Relaxed point defects in LiSiGaTeS3 (P1)

Each is one defect in a periodic cell, named by the atoms that it adds and removes. Nearby atoms may have rearranged, and its site needn't be the most stable one. Unless it was free, the lattice is the bulk crystal's, which may come from another functional.

One interstitial Ga atom (Ga8Li7S21Si7Te7, charge +3), loosely relaxed in r2SCAN:
50
Lattice="3.1674 8.3815 -5.042 9.0611 -2.7655 -5.2395 -5.6272 -0.0424 -9.7513" pbc="T T T"
S 5.297 1.411 -16.344
S 7.853 4.385 -16.322
S 1.764 4.44 -16.138
Li 3.331 2.668 -15.313
Si 6.575 5.778 -15.077
Si 0.484 5.639 -14.967
Te 4.86 -1.288 -13.966
S 1.867 1.357 -13.777
Te 5.138 4.211 -13.722
S 1.819 6.907 -13.669
Te -0.787 4.119 -13.475
Ga 9.202 5.672 -12.573
Ga -2.589 5.603 -12.466
Ga 3.24 0.189 -12.391
Ga 3.399 5.593 -12.367
S 7.989 4.122 -11.386
S 2.14 -1.509 -11.334
S 4.591 1.593 -11.232
S 2.119 4.076 -11.247
S 4.549 7.186 -11.217
S -1.375 1.541 -11.144
Li 0.245 -0.151 -10.284
Li 6.192 5.448 -10.251
Si 9.272 2.907 -10.195
Li 6.133 0.063 -10.091
Li 0.268 5.268 -10.083
Si -2.486 2.913 -9.991
Si 3.384 2.883 -9.998
S 10.635 4.175 -9.099
S 4.641 -1.403 -8.82
S 4.627 4.145 -8.817
Te 1.941 1.355 -8.585
Te 7.957 1.473 -8.625
S -1.366 4.089 -8.625
Te 1.918 6.89 -8.481
Ga 0.159 2.852 -7.473
Ga 6.098 2.923 -7.547
Ga -2.72 -0.056 -7.316
S 7.312 -1.175 -6.403
S 4.906 6.975 -6.355
S 4.893 1.382 -6.337
S -1.197 1.272 -6.101
S 1.345 4.28 -6.146
Li 2.864 8.08 -5.573
Li 2.971 2.582 -5.29
Si 6.162 0.142 -5.163
Si 0.16 -0.04 -4.878
S 1.382 1.317 -3.782
Te 4.798 -1.354 -3.683
Ga 2.946 0.084 -2.61

One interstitial Ga atom (Ga8Li7S21Si7Te7, charge +1), loosely relaxed in r2SCAN:
50
Lattice="3.1674 8.3815 -5.042 9.0611 -2.7655 -5.2395 -5.6272 -0.0424 -9.7513" pbc="T T T"
S 5.193 1.295 -16.354
S 7.682 4.346 -16.345
S 1.695 4.305 -16.158
Li 3.263 2.529 -15.31
Si 6.499 5.6 -15.099
Si 0.535 5.614 -14.925
S 1.779 1.279 -13.753
Te 5.043 4.075 -13.678
S 1.851 6.825 -13.737
Te 5.105 -1.371 -13.622
Te -0.873 4.111 -13.497
Ga 9.292 5.702 -12.68
Ga 3.145 -0.049 -12.5
Ga 3.274 5.575 -12.443
Ga -2.627 5.586 -12.317
Ga 6.714 2.138 -12.025
S 2.03 4.044 -11.274
S 8.072 4.282 -11.299
S 4.514 7.111 -11.274
S 1.995 -1.6 -11.228
S 4.266 1.39 -11.084
S -1.446 1.462 -11.136
Li 6.07 -0.221 -10.274
Li 0.314 5.51 -10.337
Si 9.306 2.915 -10.167
Li 6.094 5.523 -10.243
Li 0.162 -0.201 -10.15
Si -2.596 2.812 -9.968
Si 3.214 2.867 -9.959
S -1.08 3.998 -8.997
S 10.606 4.144 -9.022
S 4.6 4.088 -8.882
S 4.55 -1.522 -8.83
Te 7.875 1.417 -8.745
Te 1.965 6.939 -8.581
Te 1.902 1.342 -8.49
Ga 6.042 2.849 -7.582
Ga 0.103 2.789 -7.376
S 7.355 -1.186 -6.406
S 4.849 1.293 -6.385
S 4.892 6.896 -6.356
S -1.133 1.288 -6.152
S 1.328 4.371 -6.221
Li 2.972 2.622 -5.346
Li 3.059 8.239 -5.268
Si 6.127 0.083 -5.189
Si 0.182 0.051 -5.002
S 1.491 1.283 -3.853
Te 4.77 -1.423 -3.709
Ga 2.927 0.01 -2.587

One interstitial Ga atom (Ga8Li7S21Si7Te7, charge +2, atomic moments summing to 0.7 μB), loosely relaxed in r2SCAN:
50
Lattice="3.1674 8.3815 -5.042 9.0611 -2.7655 -5.2395 -5.6272 -0.0424 -9.7513" pbc="T T T"
S 5.158 1.297 -16.312
S 7.686 4.293 -16.324
S 1.711 4.295 -16.161
Li 3.211 2.494 -15.334
Si 6.542 5.624 -15.139
Si 0.542 5.601 -14.923
Te 4.952 4.154 -13.786
S 1.786 1.29 -13.747
S 1.851 6.84 -13.747
Te 5.073 -1.454 -13.615
Te -0.849 4.105 -13.468
Ga 9.311 5.709 -12.706
Ga 3.179 -0.053 -12.556
Ga 3.242 5.644 -12.389
Ga 6.485 2.547 -12.256
Ga -2.65 5.556 -12.319
S 2.056 4.036 -11.274
S 8.058 4.24 -11.322
S 2.04 -1.572 -11.248
S 4.407 1.416 -11.17
S 4.561 7.111 -11.249
S -1.434 1.53 -11.078
Li 6.081 -0.319 -10.361
Li 0.158 -0.215 -10.198
Si 9.301 2.843 -10.175
Li 0.27 5.429 -10.218
Li 6.132 5.572 -10.164
Si 3.295 2.878 -9.994
Si -2.679 2.786 -9.914
S 10.556 4.106 -9.016
S 4.628 4.094 -8.875
S 4.557 -1.513 -8.836
Te 7.821 1.362 -8.825
S -1.264 4.016 -8.744
Te 1.926 1.335 -8.582
Te 1.988 6.93 -8.57
Ga 6.062 2.834 -7.582
Ga 0.168 2.756 -7.346
S 7.349 -1.211 -6.383
S 4.851 1.284 -6.392
S 4.91 6.891 -6.355
S -1.079 1.239 -6.18
S 1.378 4.349 -6.223
Li 3.014 2.609 -5.299
Li 3.029 8.166 -5.292
Si 6.13 0.086 -5.183
Si 0.222 0.046 -4.974
S 1.498 1.299 -3.818
Te 4.79 -1.382 -3.656
Ga 2.94 0.049 -2.538

One interstitial Si atom (Ga7Li7S21Si8Te7, charge +4), loosely relaxed in r2SCAN:
50
Lattice="3.1674 8.3815 -5.042 9.0611 -2.7655 -5.2395 -5.6272 -0.0424 -9.7513" pbc="T T T"
S 7.638 4.525 -16.313
S 5.26 1.439 -16.212
S 1.705 4.409 -16.092
Li 3.216 2.596 -15.254
Si 6.478 5.763 -15.043
Si 0.494 5.641 -14.872
S 1.715 7.06 -13.759
S 1.74 1.288 -13.73
Te 5.19 -1.34 -13.599
Te 5.003 4.232 -13.645
Te -0.812 4.26 -13.275
Ga 3.477 6.078 -12.814
Ga 9.183 5.636 -12.608
Ga 3.281 0.083 -12.524
Ga -2.664 5.774 -12.254
S 8.045 3.982 -11.466
S 2.082 -1.359 -11.196
S 4.61 1.513 -11.247
S 4.529 7.171 -11.163
S 1.938 3.736 -11.147
S -1.247 1.671 -11.047
Li -0.245 -0.987 -10.857
Li 6.099 5.175 -10.524
Li 12.085 5.607 -10.479
Li 0.403 5.838 -10.546
Li 6.13 -0.126 -10.119
Si 0.386 2.668 -10.105
Si 9.327 2.948 -10.116
Si 3.489 2.729 -9.959
Si -2.592 2.934 -9.844
S 10.573 4.268 -8.997
S -0.829 4.012 -8.879
S 4.589 4.097 -8.81
S 4.54 -1.435 -8.734
Te 1.862 1.271 -8.561
Te 7.977 1.44 -8.626
Te 1.923 6.966 -8.59
Ga 6.108 2.883 -7.543
Ga 0.345 2.891 -6.98
S 7.281 -1.2 -6.412
S 4.817 1.4 -6.332
S 4.768 6.853 -6.292
S -1.083 1.38 -6.143
S 1.609 4.411 -5.993
Si 6.109 0.112 -5.219
Li 3.135 2.649 -4.978
Si 0.129 0.108 -4.932
Te 4.764 -1.537 -3.81
S 1.476 1.258 -3.708
Ga 2.655 -0.481 -2.928

One interstitial Si atom (Ga7Li7S21Si8Te7, charge +3, atomic moments summing to 0.6 μB), relaxed in r2SCAN:
50
Lattice="3.1674 8.3815 -5.042 9.0611 -2.7655 -5.2395 -5.6272 -0.0424 -9.7513" pbc="T T T"
S 7.637 4.433 -16.318
S 5.088 1.361 -16.237
S 1.726 4.312 -15.995
Li 3.257 2.647 -15.003
Si 6.537 5.739 -15.028
Si 0.543 5.582 -14.774
S 1.666 1.331 -13.563
Te 5.135 4.234 -13.594
S 1.764 6.911 -13.629
Te 5.111 -1.322 -13.5
Te -0.902 4.106 -13.234
Ga 9.262 5.726 -12.575
Ga 3.41 5.799 -12.514
Ga 3.249 0.114 -12.422
Ga -2.745 5.683 -12.167
S 8.071 4.08 -11.466
S 4.602 1.616 -11.293
S 2.105 -1.456 -11.215
S 2.213 4.248 -11.1
S -1.64 1.329 -10.956
Si 0.283 2.745 -10.94
Li -0.157 -0.99 -10.633
Li 6.155 5.334 -10.416
Li 6.16 -0.127 -10.326
Si 9.305 2.873 -10.217
Li 0.391 5.927 -10.247
Si 3.524 2.897 -10.006
Si -2.737 2.861 -9.873
S -0.879 3.907 -9.238
Te 1.795 1.362 -8.953
S 10.58 4.133 -9.039
S 4.655 -1.406 -8.825
Te 7.92 1.385 -8.739
S 4.667 4.124 -8.741
Te 2.043 7.081 -8.507
Ga 6.142 2.827 -7.524
Ga 0.309 2.836 -7.357
S 7.314 -1.142 -6.27
S 4.826 1.363 -6.308
S 1.457 -1.129 -6.201
S -1.019 1.374 -6.233
S 1.511 4.357 -6.198
S 4.817 6.798 -6.193
Li 3.031 8.293 -5.175
Si 6.063 0.114 -5.095
Li 3.024 2.605 -5.142
Si 0.227 0.147 -4.991
Te 4.709 -1.494 -3.678
S 1.487 1.329 -3.724
Ga 2.77 -0.179 -2.622

S in place of one Li atom (Ga7Li6S22Si7Te7, charge +1), loosely relaxed in r2SCAN:
49
Lattice="3.1674 8.3815 -5.042 9.0611 -2.7655 -5.2395 -5.6272 -0.0424 -9.7513" pbc="T T T"
S 5.187 1.313 -16.327
S 7.662 4.359 -16.315
S 1.79 4.341 -16.107
Li 3.336 2.601 -15.188
Si 6.464 5.599 -15.067
Si 0.59 5.671 -14.909
S 1.887 1.271 -13.703
Te 4.998 4.134 -13.669
S 1.866 6.926 -13.738
Te 5.162 -1.46 -13.646
Te -0.805 4.165 -13.465
Ga 9.285 5.683 -12.696
Ga 3.309 -0.103 -12.557
Ga 3.312 5.689 -12.467
Ga -2.623 5.59 -12.298
S 8.07 4.117 -11.489
S 4.556 1.743 -11.291
S 4.603 7.156 -11.277
S 2.083 -1.474 -11.209
S 2.089 4.148 -11.231
S -1.391 1.549 -11.107
Si 9.376 2.915 -10.365
Li 6.23 5.487 -10.394
Li 0.213 -0.126 -10.17
Li 0.208 5.449 -10.148
S 5.623 0.6 -9.949
Si -2.581 2.844 -9.898
Si 3.319 3.027 -9.936
S 10.542 4.089 -9.026
Te 7.807 1.445 -8.897
S 4.704 4.209 -8.834
S -1.295 4.085 -8.716
S 4.376 -1.592 -8.64
Te 2.023 1.403 -8.56
Te 2.014 7.004 -8.621
Ga 6.084 2.941 -7.506
Ga 0.14 2.813 -7.436
S 7.369 -1.204 -6.408
S 4.95 6.917 -6.372
S 4.943 1.343 -6.328
S 1.462 4.332 -6.269
S -1.016 1.353 -6.138
Li 3.045 2.634 -5.284
Li 3.051 8.21 -5.293
Si 6.21 0.085 -5.157
Si 0.269 0.109 -5.028
S 1.563 1.32 -3.825
Te 4.803 -1.401 -3.724
Ga 2.998 0.065 -2.563

S in place of one Li atom (Ga7Li6S22Si7Te7, charge +3), loosely relaxed in r2SCAN:
49
Lattice="3.1674 8.3815 -5.042 9.0611 -2.7655 -5.2395 -5.6272 -0.0424 -9.7513" pbc="T T T"
S 7.684 4.361 -16.414
S 5.145 1.347 -16.262
S 1.773 4.32 -16.098
Si 6.541 5.637 -15.177
Li 3.327 2.63 -15.12
Si 0.572 5.653 -14.875
S 1.841 1.284 -13.698
S 1.89 6.898 -13.722
Te 5.21 -1.418 -13.573
Te 5.156 4.222 -13.633
Te -0.815 4.135 -13.432
Ga 9.306 5.685 -12.674
Ga 3.255 -0.098 -12.593
Ga 3.368 5.72 -12.447
Ga -2.666 5.559 -12.312
S 8.017 4.141 -11.478
S 4.562 1.783 -11.306
S 2.183 4.078 -11.293
S 4.665 7.174 -11.252
S 2.058 -1.491 -11.25
S -1.407 1.584 -11.078
S 5.951 0.507 -10.482
Si 9.335 2.924 -10.375
Li 0.201 5.357 -10.328
Li 6.23 5.497 -10.275
Li 0.172 -0.139 -10.203
Si -2.572 2.894 -9.874
Si 3.345 3.038 -9.875
Te 7.669 1.43 -8.958
S 10.431 4.056 -8.961
S 4.49 -1.52 -8.776
S -1.262 4.132 -8.724
S 4.674 4.226 -8.748
Te 1.958 6.97 -8.692
Te 2.017 1.386 -8.58
Ga 0.155 2.838 -7.462
Ga 5.999 2.927 -7.417
S 7.386 -1.215 -6.365
S 4.874 1.273 -6.332
S 4.92 6.938 -6.3
S -0.986 1.334 -6.156
S 1.443 4.343 -6.244
Li 3.026 2.608 -5.223
Li 3.009 8.16 -5.174
Si 6.182 0.067 -5.138
Si 0.305 0.092 -4.996
S 1.506 1.337 -3.754
Te 4.777 -1.382 -3.651
Ga 2.961 0.092 -2.499

S in place of one Li atom (Ga7Li6S22Si7Te7, charge -1), loosely relaxed in r2SCAN:
49
Lattice="3.1674 8.3815 -5.042 9.0611 -2.7655 -5.2395 -5.6272 -0.0424 -9.7513" pbc="T T T"
S 5.442 1.464 -16.252
S 7.811 4.437 -16.233
Li 3.234 2.581 -15.411
Si 0.542 5.532 -15.072
Si 6.501 5.663 -15.04
S 1.878 6.773 -13.943
S 1.784 1.289 -13.805
Te 5.066 -1.366 -13.724
Te 5.032 4.109 -13.693
Te -0.828 4.125 -13.534
Ga 9.162 5.641 -12.617
Ga 3.251 0.062 -12.5
Ga 3.244 5.591 -12.516
Ga -2.407 5.736 -12.3
S 2.097 -1.524 -11.279
S 4.312 1.705 -11.346
S 8.129 4.027 -11.266
S 1.867 4.21 -11.294
S 4.48 7.108 -11.286
S -1.373 1.499 -11.12
Li 0.21 -0.236 -10.286
Li 6.069 5.298 -10.309
Si 9.588 2.886 -10.177
Si 3.099 2.93 -10.119
Li 0.216 5.491 -9.992
Si -2.481 2.835 -9.866
S 6.496 1.467 -9.377
S 10.905 4.229 -9.158
S 4.29 4.196 -8.861
S 4.493 -1.503 -8.735
Te 1.846 1.34 -8.644
S -1.234 4.051 -8.638
Te 1.975 7.017 -8.511
Te 8.676 1.328 -8.393
Ga 5.69 2.76 -7.744
Ga 0.165 2.791 -7.318
S 7.181 4.189 -6.615
S 7.256 -1.162 -6.449
S 4.92 6.886 -6.431
S 4.687 1.288 -6.266
S 1.556 4.347 -6.307
S -1.087 1.401 -6.025
Si 6.088 0.103 -5.191
Li 2.957 2.663 -5.216
Si 0.182 0.073 -5.005
S 1.572 1.218 -3.825
Te 4.798 -1.48 -3.73
Ga 3.023 -0.008 -2.582
Li -0.042 -0.025 -0.453

S in place of one Li atom (Ga7Li6S22Si7Te7, charge -3), loosely relaxed in r2SCAN:
49
Lattice="3.1674 8.3815 -5.042 9.0611 -2.7655 -5.2395 -5.6272 -0.0424 -9.7513" pbc="T T T"
S 5.302 1.265 -16.358
S 1.667 4.412 -16.247
S 7.678 4.372 -16.214
Li 3.169 2.481 -15.474
Si 0.536 5.713 -14.998
Si 6.728 5.969 -14.909
Te 4.82 4.238 -14.094
Te 5.123 -1.394 -13.803
S 1.923 1.314 -13.793
S 1.819 6.952 -13.828
Te -0.813 4.233 -13.499
S 6.944 6.437 -12.75
Ga 3.255 5.59 -12.611
Ga 9.081 5.808 -12.529
Ga -2.568 5.669 -12.192
Ga 4.116 -0.13 -11.776
S 4.731 2.003 -11.384
S 8.155 3.967 -11.324
S 2.247 -1.306 -11.208
S -1.342 1.521 -11.212
S 2.013 4.217 -11.225
S 4.393 7.113 -11.238
Li 6.213 5.387 -10.609
Li 0.27 -0.162 -10.289
S 5.319 -1.161 -10.143
Si 9.415 2.813 -10.128
Si 3.394 3.008 -10.137
Li 0.215 5.543 -10.15
Si -2.482 2.814 -9.931
S 10.695 4.134 -9.029
S 4.64 4.257 -8.908
S -1.193 4.071 -8.764
Te 2.058 1.426 -8.695
Te 7.944 1.389 -8.691
Te 1.822 7.177 -8.578
Ga 6.076 2.92 -7.715
Ga 0.312 2.879 -7.469
S 4.901 1.396 -6.448
S 4.869 6.991 -6.418
S 7.293 -1.177 -6.342
S -0.974 1.45 -6.297
S 1.558 4.325 -6.166
Li 3.102 2.629 -5.286
Li 2.996 8.311 -5.305
Si 6.227 0.277 -5.156
Si 0.126 0.152 -5.077
S 1.51 1.322 -3.896
Te 4.758 -1.331 -3.83
Ga 2.961 0.066 -2.638

S in place of one Li atom (Ga7Li6S22Si7Te7, charge +2, atomic moments summing to 0.6 μB), loosely relaxed in r2SCAN:
49
Lattice="3.1674 8.3815 -5.042 9.0611 -2.7655 -5.2395 -5.6272 -0.0424 -9.7513" pbc="T T T"
S 7.681 4.365 -16.376
S 5.152 1.328 -16.301
S 1.771 4.295 -16.101
Li 3.337 2.605 -15.139
Si 6.551 5.659 -15.127
Si 0.581 5.644 -14.882
S 1.838 1.287 -13.699
Te 5.09 4.209 -13.69
S 1.892 6.887 -13.73
Te 5.173 -1.416 -13.609
Te -0.822 4.155 -13.43
Ga 9.304 5.691 -12.685
Ga 3.27 -0.074 -12.576
Ga 3.353 5.698 -12.437
Ga -2.658 5.584 -12.295
S 8.025 4.144 -11.492
S 4.535 1.828 -11.328
S 2.143 4.091 -11.267
S 2.09 -1.462 -11.219
S 4.643 7.153 -11.244
S -1.412 1.561 -11.081
S 6.031 0.584 -10.581
Si 9.32 2.916 -10.369
Li 6.234 5.496 -10.288
Li 0.189 -0.135 -10.192
Li 0.226 5.422 -10.245
Si -2.585 2.878 -9.886
Si 3.317 3.029 -9.872
S 10.453 4.06 -8.987
Te 7.685 1.405 -8.931
S 4.522 -1.507 -8.763
S 4.655 4.227 -8.754
S -1.267 4.11 -8.735
Te 2.017 1.38 -8.553
Te 1.995 6.975 -8.613
Ga 0.14 2.824 -7.444
Ga 5.987 2.925 -7.436
S 7.383 -1.205 -6.372
S 4.877 1.284 -6.324
S 4.933 6.912 -6.311
S -0.997 1.303 -6.157
S 1.429 4.325 -6.232
Li 3.021 2.611 -5.23
Li 3.024 8.182 -5.207
Si 6.182 0.063 -5.139
Si 0.279 0.075 -4.986
S 1.521 1.317 -3.772
Te 4.788 -1.387 -3.65
Ga 2.963 0.07 -2.51

S in place of one Li atom (Ga7Li6S22Si7Te7, charge -2, atomic moments summing to 0.5 μB), loosely relaxed in r2SCAN:
49
Lattice="3.1674 8.3815 -5.042 9.0611 -2.7655 -5.2395 -5.6272 -0.0424 -9.7513" pbc="T T T"
S 7.695 4.38 -16.257
S 5.459 1.389 -16.154
Li 3.241 2.557 -15.42
Si 6.468 5.702 -15.093
Si 0.514 5.529 -15.026
S 1.854 6.778 -13.899
S 1.763 1.288 -13.809
Te 5.048 -1.425 -13.688
Te 5.024 4.147 -13.709
Te -0.867 4.161 -13.464
Ga 9.109 5.736 -12.71
Ga 3.236 0.054 -12.518
Ga 3.234 5.587 -12.495
Ga -2.607 5.722 -12.341
S 4.338 1.677 -11.369
S 8.148 4.08 -11.399
S 2.03 -1.522 -11.332
S 1.88 4.187 -11.274
S 4.508 7.084 -11.282
S -1.343 1.448 -11.076
Li 6.113 5.213 -10.369
Li 0.219 -0.251 -10.228
Si 9.52 2.895 -10.204
Si 3.14 2.901 -10.127
Li 0.169 5.481 -9.995
Si -2.45 2.769 -9.786
S 6.581 1.512 -9.305
S 10.869 4.294 -9.279
S 4.511 -1.39 -8.935
S 4.315 4.183 -8.877
Te 1.879 1.326 -8.643
S -1.199 3.995 -8.578
Te 1.954 7.044 -8.529
Te 8.809 1.369 -8.264
Ga 5.717 2.766 -7.716
Ga 0.251 2.795 -7.273
S 7.178 4.205 -6.559
S 7.237 -1.113 -6.505
S 4.916 6.877 -6.418
S 1.607 4.358 -6.286
S 4.662 1.318 -6.244
S -1.025 1.4 -6.009
Si 6.075 0.109 -5.216
Li 2.957 2.702 -5.143
Si 0.218 0.05 -4.99
Te 4.784 -1.499 -3.771
S 1.597 1.194 -3.794
Ga 3.051 -0.038 -2.56
Li -0.069 0.013 -0.533

S in place of one Li atom (Ga7Li6S22Si7Te7, charge -4, atomic moments summing to 0.6 μB), loosely relaxed in r2SCAN:
49
Lattice="3.1674 8.3815 -5.042 9.0611 -2.7655 -5.2395 -5.6272 -0.0424 -9.7513" pbc="T T T"
S 5.33 1.254 -16.378
S 1.666 4.409 -16.255
S 7.686 4.339 -16.177
Li 3.138 2.425 -15.517
Si 0.563 5.714 -14.993
Si 6.661 5.921 -14.863
Te 4.752 4.178 -14.121
Te 5.09 -1.38 -13.83
S 1.87 1.339 -13.803
S 1.832 6.953 -13.812
Te -0.798 4.225 -13.52
Ga 9.04 5.971 -12.833
S 6.767 6.432 -12.746
Ga 3.271 5.587 -12.599
Ga -2.54 5.671 -12.207
Ga 4.171 -0.17 -11.696
S 8.194 4.028 -11.382
S 4.736 1.995 -11.341
S 4.409 7.15 -11.29
S 2.248 -1.317 -11.197
S -1.302 1.524 -11.206
S 2.002 4.223 -11.213
Li 6.212 5.372 -10.632
Li 0.291 -0.168 -10.259
Si 9.394 2.871 -10.166
S 5.356 -1.257 -10.064
Si 3.381 3.016 -10.123
Li 0.276 5.587 -10.027
Si -2.467 2.804 -9.932
S 10.721 4.143 -9.041
S 4.62 4.274 -8.896
Te 2.046 1.436 -8.687
Te 7.96 1.433 -8.684
S -1.198 4.057 -8.74
Te 2.014 7.102 -8.464
Ga 6.057 2.924 -7.72
Ga 0.295 2.857 -7.423
S 4.863 1.412 -6.464
S 7.257 -1.129 -6.401
S 4.908 7.002 -6.397
S -0.976 1.442 -6.217
S 1.547 4.321 -6.144
Li 2.92 8.313 -5.421
Li 3.092 2.633 -5.273
Si 6.214 0.285 -5.196
Si 0.136 0.098 -5.026
Te 4.75 -1.329 -3.868
S 1.545 1.306 -3.888
Ga 3 0.066 -2.629

S in place of one Ga atom (Ga6Li7S22Si7Te7, charge +3), loosely relaxed in r2SCAN:
49
Lattice="3.1674 8.3815 -5.042 9.0611 -2.7655 -5.2395 -5.6272 -0.0424 -9.7513" pbc="T T T"
S 5.271 1.302 -16.336
S 1.669 4.403 -16.256
Li 3.283 2.576 -15.893
S 4.84 5.964 -15.681
Si 6.768 5.453 -15.01
Si 0.524 5.641 -14.921
S 1.98 1.577 -13.977
Te 4.78 4.231 -13.86
S 1.781 6.897 -13.706
Te 4.895 -1.155 -13.495
Te -0.833 4.083 -13.514
S 3.155 0.471 -12.613
Ga 9.341 5.703 -12.585
Ga -2.573 5.569 -12.358
Ga 3.151 5.745 -12.296
S 4.416 1.857 -11.63
S 8.054 4.221 -11.389
S 1.907 4.181 -11.196
S 4.598 7.134 -11.234
S -1.217 7.022 -11.097
S -1.447 1.513 -10.864
Li 6.185 -0.285 -10.471
Si 9.309 2.901 -10.256
Li 6.335 5.611 -10.203
Li 0.169 -0.251 -10.109
Si 3.213 2.972 -10.071
Li 0.255 5.467 -9.904
Si -2.543 2.963 -9.805
S 4.693 4.089 -9.05
S 10.592 4.108 -9.016
S 4.615 -1.498 -8.832
Te 7.874 1.393 -8.834
Te 2.022 1.332 -8.637
S -1.314 4.144 -8.55
Te 2.076 7.023 -8.497
Ga 6.083 2.864 -7.68
Ga 0.207 2.827 -7.417
S 7.407 -1.118 -6.361
S 4.912 1.377 -6.347
S 4.916 6.99 -6.313
S -0.986 1.266 -6.23
S 1.436 4.376 -6.247
Li 3.006 2.689 -5.321
Li 2.979 8.183 -5.284
Si 6.184 0.154 -5.184
Si 0.28 0.098 -4.963
S 1.584 1.357 -3.829
Te 4.986 -1.242 -3.507
Ga 2.974 0.129 -2.488

S in place of one Ga atom (Ga6Li7S22Si7Te7, charge +1), loosely relaxed in r2SCAN:
49
Lattice="3.1674 8.3815 -5.042 9.0611 -2.7655 -5.2395 -5.6272 -0.0424 -9.7513" pbc="T T T"
S 5.185 1.327 -16.296
S 7.75 4.276 -16.324
S 1.694 4.385 -16.153
Li 3.339 2.699 -15.33
Si 6.586 5.584 -15.11
Si 0.536 5.658 -14.886
S 1.772 1.41 -13.892
Te 5.081 4.196 -13.68
S 1.844 6.905 -13.732
Te 4.94 -1.262 -13.521
Te -0.838 4.118 -13.452
Ga 9.249 5.66 -12.654
Ga 3.326 5.689 -12.47
S 3.232 0.205 -12.342
Ga -2.622 5.591 -12.305
S 8.031 4.153 -11.404
S 2.099 -1.684 -11.307
S 4.727 1.694 -11.281
S 2.133 4.114 -11.281
S 4.591 7.181 -11.261
S -1.53 1.499 -10.906
Li 6.197 -0.177 -10.33
Li 6.207 5.504 -10.308
Li 0.211 -0.247 -10.24
Si 9.295 2.895 -10.232
Si 3.411 2.93 -10.068
Li 0.27 5.373 -10.147
Si -2.605 2.959 -9.81
S 10.58 4.116 -9.02
S 4.637 -1.488 -8.907
S 4.676 4.167 -8.878
Te 7.896 1.416 -8.761
Te 1.987 1.391 -8.687
S -1.293 4.137 -8.63
Te 1.997 6.988 -8.583
Ga 6.097 2.889 -7.606
Ga 0.2 2.838 -7.44
S 7.303 -1.189 -6.392
S 4.832 1.362 -6.42
S 4.871 6.975 -6.264
S -1.029 1.313 -6.231
S 1.421 4.361 -6.217
Li 3.001 2.663 -5.28
Li 2.927 8.217 -5.275
Si 6.104 0.141 -5.226
Si 0.224 0.09 -5.004
S 1.481 1.35 -3.806
Te 4.768 -1.302 -3.654
Ga 2.891 0.094 -2.514

S in place of one Ga atom (Ga6Li7S22Si7Te7, charge +2, atomic moments summing to 0.6 μB), loosely relaxed in r2SCAN:
49
Lattice="3.1674 8.3815 -5.042 9.0611 -2.7655 -5.2395 -5.6272 -0.0424 -9.7513" pbc="T T T"
S 5.248 1.268 -16.277
Li 3.192 2.489 -15.771
S 4.842 5.942 -15.675
Si 6.76 5.442 -14.995
Si 0.527 5.665 -14.941
S 1.768 1.68 -13.923
Te 4.769 4.197 -13.833
S 1.81 6.911 -13.735
Te 5.106 -1.356 -13.476
Te -0.839 4.122 -13.532
S 3.249 0.541 -12.688
Ga 9.36 5.745 -12.564
Ga -2.612 5.523 -12.32
Ga 3.157 5.75 -12.307
S 4.43 1.927 -11.626
S 8.071 4.231 -11.396
S 1.908 4.213 -11.176
S 4.611 7.125 -11.226
S -1.24 6.977 -11.06
S -1.362 1.57 -11.003
Li 6.13 -0.286 -10.582
Li 0.183 -0.237 -10.208
Si 9.305 2.9 -10.248
Li 6.314 5.573 -10.176
Si 3.227 2.987 -10.071
Li 0.252 5.455 -9.868
Si -2.539 2.854 -9.798
S 4.639 4.14 -8.979
S 10.601 4.094 -9.014
Te 7.831 1.399 -8.857
S 4.623 -1.496 -8.845
Te 2.003 1.331 -8.677
S -1.309 4.096 -8.569
Te 2.078 7.044 -8.487
Ga 6.044 2.875 -7.672
Ga 0.212 2.817 -7.424
S 7.286 4.452 -6.518
S 4.855 1.345 -6.414
S 7.408 -1.088 -6.32
S 4.922 7.019 -6.325
S -0.962 1.257 -6.214
S 1.427 4.367 -6.237
Li 3.026 2.685 -5.336
Si 6.166 0.221 -5.17
Li 3.05 8.265 -5.195
Si 0.306 0.098 -4.953
S 1.607 1.358 -3.83
Te 4.967 -1.263 -3.554
Ga 3.014 0.131 -2.497

S in place of one Si atom (Ga7Li7S22Si6Te7, charge +2), loosely relaxed in r2SCAN:
49
Lattice="3.1674 8.3815 -5.042 9.0611 -2.7655 -5.2395 -5.6272 -0.0424 -9.7513" pbc="T T T"
S 5.2 1.298 -16.274
S 1.739 4.412 -16.299
S 7.719 4.252 -16.192
Li 3.483 2.851 -15.448
S 6.563 5.458 -14.935
Si 0.619 5.639 -14.944
S 1.871 1.652 -14.092
S 1.961 6.783 -13.736
Te 4.929 -1.305 -13.477
Te -0.793 4.151 -13.49
Te 5.136 3.751 -13.153
Ga 2.969 0.256 -12.727
Ga 9.383 5.694 -12.621
Ga -2.608 5.537 -12.277
Ga 3.247 5.504 -12.34
S 1.318 -1.127 -11.821
S 4.269 1.77 -11.413
S 8.161 4.266 -11.325
S 4.614 7.039 -11.253
S 1.86 4.179 -11.088
S -1.399 1.629 -10.922
Li 6.083 -0.212 -10.686
Li 5.979 5.077 -10.592
Si 9.357 2.899 -10.209
Li 0.119 -0.005 -9.987
Si 3.177 2.978 -9.959
Li 0.202 5.468 -9.8
Si -2.645 2.892 -9.732
S 10.633 4.108 -8.976
S 4.644 -1.603 -8.94
Te 7.825 1.403 -8.929
S 4.563 4.167 -8.854
Te 1.979 1.336 -8.514
S -1.355 4.073 -8.492
Te 2.127 6.982 -8.451
Ga 6.107 2.903 -7.72
Ga 0.164 2.793 -7.327
S 4.872 1.3 -6.568
S 7.472 -1.119 -6.451
S 5.002 6.991 -6.327
S 1.44 4.355 -6.213
S -0.987 1.203 -6.145
Si 6.315 0.317 -5.404
Li 3.101 2.683 -5.377
Li 3.078 8.213 -5.22
Si 0.328 0.007 -4.967
S 1.698 1.276 -3.9
Te 5.119 -1.145 -3.615
Ga 3.032 0.184 -2.408
